Relaxed structures from a DFT study of these cases:
- aniline adsorbed on bare Cu(100)
- the reaction aniline → NHPh* + H* (by N-H scission) on bare Cu(100)
- the reaction aniline → C6H6N* + H* (by C-H scission) on bare Cu(100)

They can include metastable forms and reference structures, such as a clean host or a free molecule. Learned potentials proposed many of the starting structures, and made any amorphous part.

A slab (C6Cu64H7N), relaxed in r2SCAN+rVV10 with the first 32 atoms held:
78
Lattice="10.07 0 0 0 10.07 0 0 0 25" pbc="T T F"
Cu 1.259 1.259 6
Cu 3.776 1.259 6
Cu 6.294 1.259 6
Cu 8.811 1.259 6
Cu 1.259 3.776 6
Cu 3.776 3.776 6
Cu 6.294 3.776 6
Cu 8.811 3.776 6
Cu 1.259 6.294 6
Cu 3.776 6.294 6
Cu 6.294 6.294 6
Cu 8.811 6.294 6
Cu 1.259 8.811 6
Cu 3.776 8.811 6
Cu 6.294 8.811 6
Cu 8.811 8.811 6
Cu 0 0 7.78
Cu 2.518 0 7.78
Cu 5.035 0 7.78
Cu 7.552 0 7.78
Cu 0 2.518 7.78
Cu 2.518 2.518 7.78
Cu 5.035 2.518 7.78
Cu 7.552 2.518 7.78
Cu 0 5.035 7.78
Cu 2.518 5.035 7.78
Cu 5.035 5.035 7.78
Cu 7.552 5.035 7.78
Cu 0 7.552 7.78
Cu 2.518 7.552 7.78
Cu 5.035 7.552 7.78
Cu 7.552 7.552 7.78
Cu 1.25 8.819 9.547
Cu 3.787 8.811 9.547
Cu 6.31 1.244 9.552
Cu 1.262 1.282 9.594
Cu 3.769 1.264 9.568
Cu 8.829 1.271 9.588
Cu 1.27 3.774 9.606
Cu 3.764 3.782 9.619
Cu 6.281 3.79 9.577
Cu 8.831 3.777 9.588
Cu 1.243 6.288 9.566
Cu 3.778 6.274 9.588
Cu 6.276 6.282 9.59
Cu 8.81 6.286 9.581
Cu 6.301 8.804 9.572
Cu 8.799 8.814 9.566
Cu 7.553 0.005 11.313
Cu 5.085 2.467 11.265
Cu 7.549 2.521 11.303
Cu 7.548 5.03 11.31
Cu 2.465 5.118 11.335
Cu 7.548 7.545 11.315
Cu 2.516 7.594 11.27
Cu 5.027 7.57 11.3
Cu 10.064 7.575 11.289
Cu 2.524 10.035 11.284
Cu 0.002 10.058 11.3
Cu 5.033 10.06 11.302
Cu 2.558 2.46 11.401
Cu 10.063 2.518 11.388
Cu 5.056 5.033 11.415
Cu 10.032 5.051 11.391
C 2.839 2.936 13.525
C 3.074 4.335 13.54
N 4.4 4.814 13.527
C 1.99 5.232 13.537
C 1.51 2.452 13.578
C 0.421 3.348 13.6
C 0.658 4.734 13.578
H 1.34 1.396 13.744
H 3.665 2.259 13.72
H 2.166 6.291 13.698
H 9.489 2.977 13.791
H 9.918 5.427 13.785
H 5.07 4.18 13.945
H 4.501 5.752 13.897

A slab (C6Cu64H7N), relaxed in r2SCAN+rVV10 with the first 32 atoms held:
78
Lattice="10.07 0 0 0 10.07 0 0 0 25" pbc="T T F"
Cu 1.259 1.259 6
Cu 3.776 1.259 6
Cu 6.294 1.259 6
Cu 8.811 1.259 6
Cu 1.259 3.776 6
Cu 3.776 3.776 6
Cu 6.294 3.776 6
Cu 8.811 3.776 6
Cu 1.259 6.294 6
Cu 3.776 6.294 6
Cu 6.294 6.294 6
Cu 8.811 6.294 6
Cu 1.259 8.811 6
Cu 3.776 8.811 6
Cu 6.294 8.811 6
Cu 8.811 8.811 6
Cu 0 0 7.78
Cu 2.518 0 7.78
Cu 5.035 0 7.78
Cu 7.552 0 7.78
Cu 0 2.518 7.78
Cu 2.518 2.518 7.78
Cu 5.035 2.518 7.78
Cu 7.552 2.518 7.78
Cu 0 5.035 7.78
Cu 2.518 5.035 7.78
Cu 5.035 5.035 7.78
Cu 7.552 5.035 7.78
Cu 0 7.552 7.78
Cu 2.518 7.552 7.78
Cu 5.035 7.552 7.78
Cu 7.552 7.552 7.78
Cu 8.818 1.268 9.548
Cu 8.81 8.801 9.547
Cu 3.773 1.247 9.607
Cu 1.281 1.254 9.594
Cu 6.289 1.274 9.566
Cu 1.27 3.759 9.587
Cu 3.776 3.757 9.586
Cu 6.287 3.778 9.58
Cu 8.814 3.788 9.566
Cu 1.244 6.277 9.552
Cu 3.79 6.307 9.576
Cu 6.283 6.312 9.59
Cu 8.804 6.286 9.572
Cu 1.264 8.819 9.568
Cu 3.782 8.825 9.62
Cu 6.274 8.809 9.588
Cu 7.595 0 11.272
Cu 5.119 0.054 11.337
Cu 7.574 2.523 11.289
Cu 10.058 2.516 11.3
Cu 0.004 5.035 11.313
Cu 2.521 5.038 11.303
Cu 5.03 5.038 11.309
Cu 7.544 5.039 11.316
Cu 2.466 7.502 11.263
Cu 7.57 7.56 11.301
Cu 10.06 7.555 11.301
Cu 10.034 10.064 11.284
Cu 2.517 2.525 11.383
Cu 5.051 2.557 11.38
Cu 5.033 7.53 11.415
Cu 2.458 10.029 11.402
N 4.803 8.168 13.53
C 2.921 9.725 13.535
C 5.215 0.508 13.552
C 2.435 0.982 13.588
C 4.713 1.837 13.598
C 3.329 2.072 13.619
C 4.32 9.492 13.552
H 6.274 0.333 13.708
H 1.376 1.15 13.744
H 2.244 8.897 13.717
H 5.406 2.65 13.794
H 2.954 3.074 13.802
H 4.169 7.492 13.937
H 5.739 8.065 13.903

A slab (C6Cu64H7N), relaxed in r2SCAN+rVV10 with the first 32 atoms held:
78
Lattice="10.07 0 0 0 10.07 0 0 0 25" pbc="T T F"
Cu 1.259 1.259 6
Cu 3.776 1.259 6
Cu 6.294 1.259 6
Cu 8.811 1.259 6
Cu 1.259 3.776 6
Cu 3.776 3.776 6
Cu 6.294 3.776 6
Cu 8.811 3.776 6
Cu 1.259 6.294 6
Cu 3.776 6.294 6
Cu 6.294 6.294 6
Cu 8.811 6.294 6
Cu 1.259 8.811 6
Cu 3.776 8.811 6
Cu 6.294 8.811 6
Cu 8.811 8.811 6
Cu 0 0 7.78
Cu 2.518 0 7.78
Cu 5.035 0 7.78
Cu 7.552 0 7.78
Cu 0 2.518 7.78
Cu 2.518 2.518 7.78
Cu 5.035 2.518 7.78
Cu 7.552 2.518 7.78
Cu 0 5.035 7.78
Cu 2.518 5.035 7.78
Cu 5.035 5.035 7.78
Cu 7.552 5.035 7.78
Cu 0 7.552 7.78
Cu 2.518 7.552 7.78
Cu 5.035 7.552 7.78
Cu 7.552 7.552 7.78
Cu 1.259 1.247 9.558
Cu 3.783 1.269 9.584
Cu 6.286 1.276 9.581
Cu 8.796 1.272 9.582
Cu 1.259 3.776 9.551
Cu 3.8 3.777 9.593
Cu 6.301 3.779 9.623
Cu 8.779 3.779 9.607
Cu 1.265 6.309 9.555
Cu 3.792 6.277 9.59
Cu 6.295 6.267 9.597
Cu 8.8 6.286 9.578
Cu 1.26 8.813 9.579
Cu 3.764 8.809 9.561
Cu 6.293 8.81 9.552
Cu 8.825 8.813 9.556
Cu 2.519 0.004 11.312
Cu 10.064 0.009 11.31
Cu 0.021 2.516 11.281
Cu 2.488 2.516 11.296
Cu 0.034 5.049 11.276
Cu 2.493 5.034 11.295
Cu 2.522 7.546 11.311
Cu 5.036 7.572 11.291
Cu 7.557 7.588 11.285
Cu 10.067 7.553 11.307
Cu 5.032 10.045 11.288
Cu 7.554 10.041 11.289
Cu 5.003 2.493 11.393
Cu 7.546 2.456 11.395
Cu 5.018 5.048 11.413
Cu 7.594 5.087 11.422
C 5.11 4.089 13.537
C 6.06 5.13 13.546
C 6.938 2.45 13.598
C 5.552 2.748 13.551
C 7.449 4.844 13.593
H 4.841 1.95 13.744
C 7.885 3.496 13.725
H 4.06 4.308 13.693
H 5.737 6.153 13.696
H 7.247 1.434 13.821
H 9.867 3.925 13.839
H 9.506 2.284 13.897
H 8.139 5.638 13.858
N 9.177 3.223 14.083

A slab (C6Cu64H7N), relaxed in r2SCAN+rVV10 with the first 32 atoms held:
78
Lattice="10.07 0 0 0 10.07 0 0 0 25" pbc="T T F"
Cu 1.259 1.259 6
Cu 3.776 1.259 6
Cu 6.294 1.259 6
Cu 8.811 1.259 6
Cu 1.259 3.776 6
Cu 3.776 3.776 6
Cu 6.294 3.776 6
Cu 8.811 3.776 6
Cu 1.259 6.294 6
Cu 3.776 6.294 6
Cu 6.294 6.294 6
Cu 8.811 6.294 6
Cu 1.259 8.811 6
Cu 3.776 8.811 6
Cu 6.294 8.811 6
Cu 8.811 8.811 6
Cu 0 0 7.78
Cu 2.518 0 7.78
Cu 5.035 0 7.78
Cu 7.552 0 7.78
Cu 0 2.518 7.78
Cu 2.518 2.518 7.78
Cu 5.035 2.518 7.78
Cu 7.552 2.518 7.78
Cu 0 5.035 7.78
Cu 2.518 5.035 7.78
Cu 5.035 5.035 7.78
Cu 7.552 5.035 7.78
Cu 0 7.552 7.78
Cu 2.518 7.552 7.78
Cu 5.035 7.552 7.78
Cu 7.552 7.552 7.78
Cu 1.252 1.249 9.584
Cu 6.308 1.246 9.582
Cu 8.819 1.243 9.58
Cu 3.776 1.27 9.559
Cu 1.271 3.779 9.561
Cu 3.775 3.775 9.58
Cu 6.28 3.774 9.556
Cu 8.813 3.778 9.553
Cu 1.243 6.311 9.589
Cu 3.769 6.279 9.556
Cu 6.305 6.301 9.58
Cu 8.807 6.32 9.598
Cu 1.235 8.812 9.591
Cu 3.776 8.811 9.551
Cu 6.325 8.808 9.607
Cu 8.804 8.808 9.62
Cu 2.544 0.001 11.296
Cu 5.012 0 11.281
Cu 0.003 2.543 11.289
Cu 2.517 2.513 11.312
Cu 5.042 2.509 11.31
Cu 7.551 2.544 11.29
Cu 2.512 5.042 11.311
Cu 5.037 5.034 11.307
Cu 7.547 4.997 11.287
Cu 10.069 5.017 11.291
Cu 5 7.539 11.278
Cu 2.54 7.555 11.295
Cu 0.031 0.025 11.39
Cu 7.562 0.06 11.389
Cu 0.017 7.543 11.407
Cu 7.509 7.503 11.426
C 9.965 8.43 13.546
C 8.218 0.084 13.602
C 8.967 7.436 13.554
C 7.593 7.788 13.597
C 9.588 9.79 13.559
H 0.266 0.484 13.747
H 9.24 6.397 13.693
H 0.934 8.16 13.704
C 7.221 9.155 13.725
H 7.957 1.116 13.812
H 5.221 8.818 13.833
H 5.657 0.372 13.886
H 6.864 7.027 13.856
N 5.941 9.489 14.075

A slab (C6Cu64H7N), relaxed in r2SCAN+rVV10 with the first 32 atoms held:
78
Lattice="10.07 0 0 0 10.07 0 0 0 25" pbc="T T F"
Cu 1.259 1.259 6
Cu 3.776 1.259 6
Cu 6.294 1.259 6
Cu 8.811 1.259 6
Cu 1.259 3.776 6
Cu 3.776 3.776 6
Cu 6.294 3.776 6
Cu 8.811 3.776 6
Cu 1.259 6.294 6
Cu 3.776 6.294 6
Cu 6.294 6.294 6
Cu 8.811 6.294 6
Cu 1.259 8.811 6
Cu 3.776 8.811 6
Cu 6.294 8.811 6
Cu 8.811 8.811 6
Cu 0 0 7.78
Cu 2.518 0 7.78
Cu 5.035 0 7.78
Cu 7.552 0 7.78
Cu 0 2.518 7.78
Cu 2.518 2.518 7.78
Cu 5.035 2.518 7.78
Cu 7.552 2.518 7.78
Cu 0 5.035 7.78
Cu 2.518 5.035 7.78
Cu 5.035 5.035 7.78
Cu 7.552 5.035 7.78
Cu 0 7.552 7.78
Cu 2.518 7.552 7.78
Cu 5.035 7.552 7.78
Cu 7.552 7.552 7.78
Cu 1.25 3.769 9.548
Cu 3.787 3.777 9.547
Cu 1.263 1.236 9.594
Cu 8.829 1.246 9.587
Cu 3.769 1.253 9.569
Cu 6.31 1.273 9.552
Cu 6.301 3.783 9.572
Cu 8.799 3.773 9.566
Cu 1.243 6.299 9.566
Cu 3.778 6.313 9.588
Cu 6.276 6.305 9.589
Cu 8.81 6.3 9.58
Cu 1.271 8.814 9.607
Cu 3.763 8.806 9.62
Cu 6.281 8.797 9.576
Cu 8.831 8.811 9.587
Cu 5.086 0.051 11.264
Cu 0.002 2.529 11.3
Cu 5.033 2.527 11.301
Cu 7.553 2.512 11.313
Cu 2.524 2.554 11.283
Cu 2.517 4.993 11.272
Cu 5.027 5.017 11.3
Cu 7.549 5.043 11.316
Cu 10.064 5.013 11.289
Cu 2.464 7.469 11.337
Cu 7.548 7.557 11.309
Cu 7.55 10.066 11.302
Cu 10.064 -0.001 11.387
Cu 2.56 0.06 11.404
Cu 10.03 7.536 11.383
Cu 5.056 7.554 11.416
C 2.002 7.37 13.544
N 4.413 7.778 13.53
C 3.089 8.263 13.547
C 2.86 9.662 13.529
C 1.533 0.081 13.579
C 0.672 7.873 13.588
C 0.44 9.259 13.608
H 3.688 0.267 13.719
H 1.367 1.139 13.74
H 2.174 6.31 13.704
H 9.929 7.183 13.791
H 9.51 9.635 13.797
H 4.512 6.841 13.903
H 5.088 8.41 13.942

A slab (C6Cu64H7N), relaxed in r2SCAN+rVV10 with the first 32 atoms held:
78
Lattice="10.07 0 0 0 10.07 0 0 0 25" pbc="T T F"
Cu 1.259 1.259 6
Cu 3.776 1.259 6
Cu 6.294 1.259 6
Cu 8.811 1.259 6
Cu 1.259 3.776 6
Cu 3.776 3.776 6
Cu 6.294 3.776 6
Cu 8.811 3.776 6
Cu 1.259 6.294 6
Cu 3.776 6.294 6
Cu 6.294 6.294 6
Cu 8.811 6.294 6
Cu 1.259 8.811 6
Cu 3.776 8.811 6
Cu 6.294 8.811 6
Cu 8.811 8.811 6
Cu 0 0 7.78
Cu 2.518 0 7.78
Cu 5.035 0 7.78
Cu 7.552 0 7.78
Cu 0 2.518 7.78
Cu 2.518 2.518 7.78
Cu 5.035 2.518 7.78
Cu 7.552 2.518 7.78
Cu 0 5.035 7.78
Cu 2.518 5.035 7.78
Cu 5.035 5.035 7.78
Cu 7.552 5.035 7.78
Cu 0 7.552 7.78
Cu 2.518 7.552 7.78
Cu 5.035 7.552 7.78
Cu 7.552 7.552 7.78
Cu 6.294 1.257 9.544
Cu 1.256 6.298 9.546
Cu 3.763 1.247 9.561
Cu 1.258 1.257 9.573
Cu 8.821 1.272 9.56
Cu 1.248 3.763 9.557
Cu 3.769 3.768 9.564
Cu 6.284 3.804 9.604
Cu 8.791 3.797 9.582
Cu 3.804 6.285 9.592
Cu 8.783 6.306 9.605
Cu 1.274 8.823 9.563
Cu 3.795 8.794 9.582
Cu 6.307 8.787 9.593
Cu 8.814 8.813 9.575
Cu 6.304 6.289 9.653
Cu 0 0.006 11.303
Cu 5.036 0.004 11.294
Cu 7.553 0.061 11.283
Cu 2.512 2.513 11.302
Cu 5.037 2.459 11.28
Cu 7.542 2.513 11.299
Cu 10.059 2.528 11.311
Cu 0.012 5.035 11.287
Cu 2.455 5.039 11.276
Cu 2.533 7.542 11.306
Cu 0.067 7.561 11.281
Cu 2.525 10.06 11.316
Cu 4.937 4.955 11.38
Cu 7.564 5.009 11.421
Cu 5.038 7.559 11.378
Cu 7.626 7.647 11.422
N 4.647 4.832 13.623
C 7.039 5.127 13.726
C 5.738 5.68 13.746
C 8.146 5.979 13.709
C 5.554 7.07 13.736
C 7.976 7.378 13.669
C 6.68 7.914 13.708
H 7.169 4.057 13.848
H 9.145 5.563 13.788
H 8.837 8.03 13.764
H 6.542 8.986 13.787
H 4.77 3.871 13.91
H 3.74 5.212 13.857
H 4.559 7.487 13.861

A slab (C6Cu64H7N), relaxed in r2SCAN+rVV10 with the first 32 atoms held:
78
Lattice="10.07 0 0 0 10.07 0 0 0 25" pbc="T T F"
Cu 1.259 1.259 6
Cu 3.776 1.259 6
Cu 6.294 1.259 6
Cu 8.811 1.259 6
Cu 1.259 3.776 6
Cu 3.776 3.776 6
Cu 6.294 3.776 6
Cu 8.811 3.776 6
Cu 1.259 6.294 6
Cu 3.776 6.294 6
Cu 6.294 6.294 6
Cu 8.811 6.294 6
Cu 1.259 8.811 6
Cu 3.776 8.811 6
Cu 6.294 8.811 6
Cu 8.811 8.811 6
Cu 0 0 7.78
Cu 2.518 0 7.78
Cu 5.035 0 7.78
Cu 7.552 0 7.78
Cu 0 2.518 7.78
Cu 2.518 2.518 7.78
Cu 5.035 2.518 7.78
Cu 7.552 2.518 7.78
Cu 0 5.035 7.78
Cu 2.518 5.035 7.78
Cu 5.035 5.035 7.78
Cu 7.552 5.035 7.78
Cu 0 7.552 7.78
Cu 2.518 7.552 7.78
Cu 5.035 7.552 7.78
Cu 7.552 7.552 7.78
Cu 6.306 6.301 9.533
Cu 1.255 8.809 9.504
Cu 8.798 1.244 9.617
Cu 1.284 1.284 9.597
Cu 3.765 1.252 9.613
Cu 6.29 1.255 9.61
Cu 1.278 3.756 9.598
Cu 3.764 3.76 9.572
Cu 6.299 3.757 9.578
Cu 8.8 3.757 9.582
Cu 1.248 6.288 9.562
Cu 3.749 6.309 9.556
Cu 8.834 6.303 9.576
Cu 3.785 8.822 9.561
Cu 6.303 8.836 9.585
Cu 8.802 8.824 9.582
Cu 5.043 5.095 11.246
Cu 10.068 2.515 11.307
Cu 5.04 2.589 11.316
Cu 10.065 5.028 11.304
Cu 2.506 5.074 11.281
Cu 7.553 5.052 11.286
Cu 5.028 7.521 11.265
Cu 7.556 7.526 11.283
Cu 0.013 7.569 11.339
Cu 2.51 7.556 11.334
Cu 2.479 10.011 11.319
Cu 0.04 10.059 11.335
Cu 7.561 2.535 11.426
Cu 5.013 10.006 11.368
Cu 7.606 10.036 11.426
Cu 2.493 2.5 11.521
H 1.275 8.802 11.998
N 3.687 2.683 13.146
C 4.755 0.525 13.401
C 4.825 1.962 13.366
H 3.838 3.663 13.378
C 6.123 2.563 13.544
C 5.928 9.827 13.531
H 3.784 0.079 13.595
C 7.205 0.366 13.591
C 7.278 1.777 13.663
H 6.179 3.634 13.709
H 5.846 8.76 13.705
H 8.222 2.247 13.919
H 8.07 9.84 13.862

A slab (C6Cu64H7N), relaxed in r2SCAN+rVV10 with the first 32 atoms held:
78
Lattice="10.07 0 0 0 10.07 0 0 0 25" pbc="T T F"
Cu 1.259 1.259 6
Cu 3.776 1.259 6
Cu 6.294 1.259 6
Cu 8.811 1.259 6
Cu 1.259 3.776 6
Cu 3.776 3.776 6
Cu 6.294 3.776 6
Cu 8.811 3.776 6
Cu 1.259 6.294 6
Cu 3.776 6.294 6
Cu 6.294 6.294 6
Cu 8.811 6.294 6
Cu 1.259 8.811 6
Cu 3.776 8.811 6
Cu 6.294 8.811 6
Cu 8.811 8.811 6
Cu 0 0 7.78
Cu 2.518 0 7.78
Cu 5.035 0 7.78
Cu 7.552 0 7.78
Cu 0 2.518 7.78
Cu 2.518 2.518 7.78
Cu 5.035 2.518 7.78
Cu 7.552 2.518 7.78
Cu 0 5.035 7.78
Cu 2.518 5.035 7.78
Cu 5.035 5.035 7.78
Cu 7.552 5.035 7.78
Cu 0 7.552 7.78
Cu 2.518 7.552 7.78
Cu 5.035 7.552 7.78
Cu 7.552 7.552 7.78
Cu 6.303 3.774 9.507
Cu 1.274 1.243 9.586
Cu 6.274 1.237 9.591
Cu 3.793 1.254 9.599
Cu 8.795 1.275 9.58
Cu 1.249 3.774 9.558
Cu 3.778 3.771 9.555
Cu 8.809 3.778 9.569
Cu 1.256 6.292 9.558
Cu 3.8 6.298 9.593
Cu 6.287 6.311 9.573
Cu 8.8 6.275 9.582
Cu 1.279 8.826 9.594
Cu 3.789 8.815 9.607
Cu 6.26 8.825 9.611
Cu 8.809 8.815 9.554
Cu 7.566 0.004 11.308
Cu 7.54 2.528 11.345
Cu 10.057 2.521 11.295
Cu 2.507 2.561 11.276
Cu 5.066 2.573 11.33
Cu 0.004 5.035 11.305
Cu 2.526 5.027 11.292
Cu 5.047 4.991 11.324
Cu 7.536 5.026 11.339
Cu 2.471 7.504 11.297
Cu 7.589 7.559 11.285
Cu 10.064 7.556 11.303
Cu 10.05 10.068 11.304
Cu 5.063 7.482 11.39
Cu 2.5 10.046 11.402
Cu 5.059 0.086 11.49
H 6.307 3.806 11.999
C 3.891 9.931 13.077
H 2.992 1.833 13.236
N 4.909 7.749 13.421
C 2.916 0.781 13.537
H 5.818 8.152 13.637
C 3.863 8.677 13.738
H 4.813 6.871 13.922
C 1.911 0.439 14.454
C 2.876 8.319 14.648
H 1.171 1.178 14.739
C 1.873 9.229 14.979
H 2.887 7.332 15.1
H 1.089 8.94 15.668
